Relaxed structures: Pnma ZrPtGe(001) on Im-3m V(110)

2 cells of ZrPtGe(001) on 8 of V(110), with [100] along [3-31]; the film is strained by −0.6% and −4.9% in the plane and +2.7% along its normal. The learned potential PET-MAD placed the film on the substrate, for up to three pairs of terminations. DFT then relaxed up to 6 Å on each side of the interface, with the rest of the substrate held and the rest of the film rigid, and the same atoms of each slab alone.

The interface (12 Ge, 12 Pt, 48 V and 12 Zr atoms), relaxed in r2SCAN+rVV10:
84
Lattice="-4.2996 4.8645 0 -6.0195 -4.8645 0 0 0 35.84" pbc="T T F"
V -5.157 -3.66 6.56
V -8.597 -1.228 6.56
V -6.017 -1.228 6.56
V -3.437 -1.228 6.56
V -6.877 1.204 6.56
V -4.297 1.204 6.56
V -1.717 1.204 6.56
V -5.157 3.636 6.56
V -6.879 -2.441 8.525
V -4.299 -2.441 8.525
V -7.739 -0.009 8.525
V -5.159 -0.009 8.525
V -2.579 -0.009 8.525
V -6.019 2.423 8.525
V -3.439 2.423 8.525
V -4.299 4.855 8.525
V -5.16 -3.65 10.659
V -8.6 -1.218 10.659
V -6.02 -1.218 10.659
V -3.44 -1.218 10.659
V -6.88 1.214 10.659
V -4.3 1.214 10.659
V -1.721 1.214 10.659
V -5.16 3.647 10.659
V -4.293 -2.455 12.72
V -7.755 -0.009 12.75
V -5.175 0.004 12.736
V -2.57 -0.002 12.747
V -6.903 -2.45 12.761
V -3.457 2.434 12.79
V -6.025 2.454 12.755
V -4.279 4.839 12.784
V -6.041 -1.225 14.779
V -3.43 -1.212 14.801
V -6.88 1.231 14.826
V -4.299 1.242 14.848
V -5.154 -3.708 14.852
V -8.622 -1.233 14.912
V -1.712 1.208 14.868
V -5.138 3.645 14.896
V -5.157 0.004 16.724
V -4.277 -2.492 16.791
V -6.779 -2.34 16.767
V -2.477 0.034 16.871
V -6.17 2.511 16.988
V -10.197 -0.084 17.073
V -7.686 0.035 17.087
V -3.595 2.277 17.162
Pt -3.99 -0.847 18.807
Pt -7.31 -3.375 18.872
Ge -5.759 1.036 19.017
Ge -8.763 -1.279 19.101
Zr -4.337 -3.483 19.605
Zr -5.544 3.73 19.634
Zr -6.432 -1.104 20.713
Zr -3.425 1.329 20.767
Ge -6.694 -3.745 21.284
Ge -3.678 -1.318 21.275
Pt -6.285 1.638 21.542
Pt -9.29 -0.775 21.579
Pt -4.795 -2.996 22.725
Pt -1.786 -0.565 22.725
Ge -7.4 -0.009 23.112
Ge -4.411 2.428 23.12
Zr -7.684 -2.632 23.608
Zr -4.667 -0.204 23.601
Zr -9.842 -0.201 24.693
Zr -6.832 2.232 24.693
Ge -5.249 -2.447 25.178
Ge -2.239 -0.015 25.178
Pt -6.926 -0.572 25.56
Pt -3.916 1.861 25.56
Pt -7.119 -3.219 26.698
Pt -4.109 -0.787 26.698
Ge -8.807 -1.339 26.98
Ge -5.798 1.093 26.98
Zr -8.624 1.356 27.649
Zr -5.614 3.788 27.649
Zr -6.409 -1.123 28.628
Zr -3.399 1.309 28.628
Ge -6.733 -3.733 29.319
Ge -3.723 -1.301 29.319
Pt -9.327 -0.75 29.309
Pt -6.317 1.683 29.309

The strained slab of Pnma ZrPtGe(001) alone (12 Ge, 12 Pt and 12 Zr atoms), relaxed in r2SCAN+rVV10:
36
Lattice="-4.2996 4.8645 0 -6.0195 -4.8645 0 0 0 24" pbc="T T F"
Pt -7.216 -3.207 6.842
Ge -8.929 -1.314 6.844
Pt -4.207 -0.775 6.842
Ge -5.919 1.119 6.844
Zr -8.622 1.329 7.524
Zr -5.612 3.762 7.524
Zr -6.528 -1.086 8.527
Zr -3.518 1.346 8.527
Ge -6.7 -3.761 9.169
Ge -3.69 -1.329 9.169
Pt -9.309 -0.79 9.431
Pt -6.299 1.643 9.431
Pt -4.796 -3.014 10.562
Pt -1.786 -0.582 10.562
Ge -7.416 -0.026 10.972
Ge -4.406 2.406 10.972
Zr -7.695 -2.646 11.456
Zr -4.686 -0.214 11.456
Zr -9.855 -0.212 12.546
Zr -6.845 2.22 12.546
Ge -5.262 -2.458 13.03
Ge -2.252 -0.026 13.03
Pt -6.939 -0.583 13.413
Pt -3.929 1.849 13.413
Pt -7.132 -3.23 14.55
Pt -4.122 -0.798 14.55
Ge -8.821 -1.351 14.833
Ge -5.811 1.081 14.833
Zr -8.637 1.345 15.502
Zr -5.628 3.777 15.502
Zr -6.422 -1.135 16.481
Zr -3.413 1.297 16.481
Ge -6.746 -3.745 17.172
Ge -3.736 -1.313 17.172
Pt -9.34 -0.761 17.161
Pt -6.33 1.671 17.161

The interface (12 Ge, 12 Pt, 48 V and 12 Zr atoms), relaxed in r2SCAN+rVV10:
84
Lattice="-4.2996 4.8645 0 -6.0195 -4.8645 0 0 0 38.4" pbc="T T F"
V -5.157 -3.66 7.639
V -8.597 -1.228 7.639
V -6.017 -1.228 7.639
V -3.437 -1.228 7.639
V -6.877 1.204 7.639
V -4.297 1.204 7.639
V -1.717 1.204 7.639
V -5.157 3.636 7.639
V -6.879 -2.441 9.604
V -4.299 -2.441 9.604
V -7.739 -0.009 9.604
V -5.159 -0.009 9.604
V -2.579 -0.009 9.604
V -6.019 2.423 9.604
V -3.439 2.423 9.604
V -4.299 4.855 9.604
V -5.16 -3.65 11.738
V -8.6 -1.218 11.738
V -6.02 -1.218 11.738
V -3.44 -1.218 11.738
V -6.88 1.214 11.738
V -4.3 1.214 11.738
V -1.721 1.214 11.738
V -5.16 3.647 11.738
V -4.293 -2.43 13.844
V -10.288 -0.009 13.82
V -7.738 -0.001 13.835
V -5.179 0.003 13.824
V -2.582 -0.004 13.795
V -6.008 2.422 13.83
V -3.443 2.43 13.841
V -6.886 -2.431 13.856
V -5.138 -3.636 15.933
V -6.047 -1.189 15.932
V -3.447 -1.214 15.884
V -4.298 1.215 15.937
V -1.68 1.231 15.882
V -5.115 3.605 15.902
V -8.572 -1.214 15.97
V -6.901 1.214 15.967
V -2.454 0.03 17.731
V -4.231 4.742 17.894
V -6.928 -2.412 18.022
V -4.316 -2.383 17.961
V -5.229 0.112 17.957
V -7.727 0 18.112
V -5.988 2.46 18.06
V -3.393 2.378 18.229
Pt -5.375 -3.747 19.939
Pt -3.463 -0.715 19.868
Ge -5.828 -1.246 20.069
Ge -1.887 1.173 20.158
Pt -7.058 1.544 20.235
Pt -5.029 3.58 20.251
Zr -8.277 -1.089 21.076
Zr -4.708 1.127 21.455
Zr -5.911 -3.447 22.526
Zr -2.769 -1.143 22.495
Ge -7.362 1.054 22.808
Ge -4.38 3.552 22.889
Pt -2.619 1.668 23.237
Pt -5.669 -0.798 23.307
Pt -8.527 -0.517 24.395
Pt -5.531 1.899 24.411
Ge -3.812 0.049 24.8
Ge -6.84 -2.395 24.877
Zr -4.071 -2.616 25.288
Zr -1.062 -0.183 25.288
Zr -6.205 -0.207 26.405
Zr -3.195 2.225 26.405
Ge -8.945 -0.008 26.831
Ge -5.936 2.424 26.831
Pt -6.34 -2.942 27.277
Pt -3.33 -0.51 27.277
Pt -7.864 1.708 28.237
Pt -4.854 4.14 28.237
Ge -5.279 -1.23 28.899
Ge -2.269 1.202 28.899
Zr -8.036 -1.046 29.273
Zr -5.026 1.387 29.273
Zr -5.747 -3.613 30.118
Zr -2.737 -1.181 30.118
Ge -7.408 1.143 30.79
Ge -4.399 3.575 30.79

The strained slab of Pnma ZrPtGe(001) alone (12 Ge, 12 Pt and 12 Zr atoms), relaxed in r2SCAN+rVV10:
36
Lattice="-4.2996 4.8645 0 -6.0195 -4.8645 0 0 0 24" pbc="T T F"
Pt -3.379 -0.568 6.488
Pt -5.563 -3.769 6.676
Ge -5.626 -1.313 6.934
Ge -2.031 1.36 6.905
Pt -7.311 1.78 7.248
Pt -5.138 3.694 7.252
Zr -8.194 -0.942 7.84
Zr -4.802 1.174 7.999
Zr -5.867 -3.504 9.184
Zr -2.814 -1.116 9.152
Ge -7.346 1.055 9.628
Ge -4.347 3.498 9.632
Pt -5.638 -0.84 9.808
Pt -2.581 1.622 9.793
Pt -8.521 -0.559 11.076
Pt -5.522 1.882 11.097
Ge -6.836 -2.392 11.53
Ge -3.828 0.05 11.473
Zr -4.083 -2.613 11.972
Zr -1.073 -0.181 11.972
Zr -6.216 -0.205 13.089
Zr -3.206 2.228 13.089
Ge -8.957 -0.006 13.514
Ge -5.947 2.426 13.514
Pt -6.351 -2.94 13.96
Pt -3.342 -0.508 13.96
Pt -7.875 1.71 14.921
Pt -4.865 4.143 14.921
Ge -5.29 -1.228 15.583
Ge -2.281 1.204 15.583
Zr -8.047 -1.043 15.957
Zr -5.038 1.389 15.957
Zr -5.758 -3.611 16.802
Zr -2.748 -1.179 16.802
Ge -7.42 1.145 17.474
Ge -4.41 3.577 17.474

The interface (12 Ge, 12 Pt, 48 V and 12 Zr atoms), relaxed in r2SCAN+rVV10:
84
Lattice="-4.2996 4.8645 0 -6.0195 -4.8645 0 0 0 38.4" pbc="T T F"
V -5.157 -3.66 7.653
V -8.597 -1.228 7.653
V -6.017 -1.228 7.653
V -3.437 -1.228 7.653
V -6.877 1.204 7.653
V -4.297 1.204 7.653
V -1.717 1.204 7.653
V -5.157 3.636 7.653
V -6.879 -2.441 9.619
V -4.299 -2.441 9.619
V -7.739 -0.009 9.619
V -5.159 -0.009 9.619
V -2.579 -0.009 9.619
V -6.019 2.423 9.619
V -3.439 2.423 9.619
V -4.299 4.855 9.619
V -5.16 -3.65 11.753
V -8.6 -1.218 11.753
V -6.02 -1.218 11.753
V -3.44 -1.218 11.753
V -6.88 1.214 11.753
V -4.3 1.214 11.753
V -1.721 1.214 11.753
V -5.16 3.647 11.753
V -4.257 -2.46 13.845
V -5.171 -0.001 13.783
V -2.56 0.004 13.814
V -6.012 2.429 13.839
V -3.456 2.461 13.805
V -6.007 -4.849 13.857
V -6.866 -2.425 13.857
V -7.769 0 13.882
V -4.296 1.268 15.818
V -6.006 -1.261 15.903
V -3.39 -1.215 15.873
V -1.692 1.275 15.905
V -5.126 -3.669 15.994
V -8.627 -1.148 16.016
V -6.91 1.216 16.008
V -5.146 3.668 15.952
V -5.292 -0.073 17.643
V -2.744 0.195 17.785
V -6.8 -2.355 17.982
V -3.391 2.587 17.955
V -3.983 -2.359 18.097
V -0.209 -0.071 18.195
V -5.833 2.299 18.163
V -7.815 -0.065 18.498
Ge -5.315 -3.383 19.898
Ge -2.305 -0.976 19.87
Zr -5.122 -0.648 20.288
Zr -2.074 1.696 20.362
Zr -7.239 1.722 21.3
Zr -4.215 4.093 21.271
Ge -7.518 -0.883 21.7
Ge -4.514 1.528 21.789
Pt -5.826 -2.797 22.289
Pt -2.824 -0.364 22.294
Pt -5.625 -0.16 23.326
Pt -2.587 2.289 23.337
Ge -3.905 -2.067 23.713
Ge -0.885 0.357 23.689
Zr -8.45 0.16 24.165
Zr -5.45 2.6 24.189
Zr -6.343 -2.24 25.29
Zr -3.331 0.202 25.276
Ge -6.07 0.418 25.8
Ge -3.061 2.851 25.8
Pt -3.472 -2.607 26.131
Pt -0.462 -0.175 26.131
Ge -5.27 -3.461 27.549
Ge -2.26 -1.029 27.549
Pt -7.824 -0.467 27.452
Pt -4.815 1.965 27.452
Zr -5.021 -0.753 28.162
Zr -2.011 1.68 28.162
Zr -7.253 1.712 29.277
Zr -4.243 4.144 29.277
Pt -5.768 -2.96 29.901
Pt -2.758 -0.527 29.901
Ge -7.667 -0.743 30.217
Ge -4.657 1.689 30.217
Pt -5.373 -0.466 30.791
Pt -2.364 1.967 30.791

The strained slab of Pnma ZrPtGe(001) alone (12 Ge, 12 Pt and 12 Zr atoms), relaxed in r2SCAN+rVV10:
36
Lattice="-4.2996 4.8645 0 -6.0195 -4.8645 0 0 0 25.6" pbc="T T F"
Ge -5.353 -3.387 7.35
Ge -2.343 -0.955 7.35
Zr -5.008 -0.807 7.924
Zr -1.998 1.625 7.924
Zr -7.304 1.747 8.849
Zr -4.294 4.179 8.849
Ge -7.52 -0.891 9.148
Ge -4.511 1.541 9.147
Pt -5.845 -2.779 9.853
Pt -2.835 -0.347 9.853
Pt -5.613 -0.131 10.827
Pt -2.604 2.301 10.827
Ge -3.911 -2.056 11.25
Ge -0.901 0.376 11.25
Zr -8.446 0.154 11.623
Zr -5.436 2.587 11.623
Zr -6.342 -2.225 12.809
Zr -3.332 0.207 12.809
Ge -6.067 0.425 13.311
Ge -3.058 2.857 13.311
Pt -3.469 -2.601 13.643
Pt -0.459 -0.169 13.643
Pt -7.821 -0.461 14.963
Pt -4.812 1.971 14.963
Ge -5.267 -3.455 15.061
Ge -2.257 -1.022 15.061
Zr -5.018 -0.746 15.673
Zr -2.009 1.686 15.673
Zr -7.25 1.718 16.788
Zr -4.24 4.15 16.788
Pt -5.765 -2.953 17.412
Pt -2.756 -0.521 17.412
Ge -7.664 -0.737 17.729
Ge -4.654 1.696 17.729
Pt -5.37 -0.459 18.303
Pt -2.361 1.973 18.303
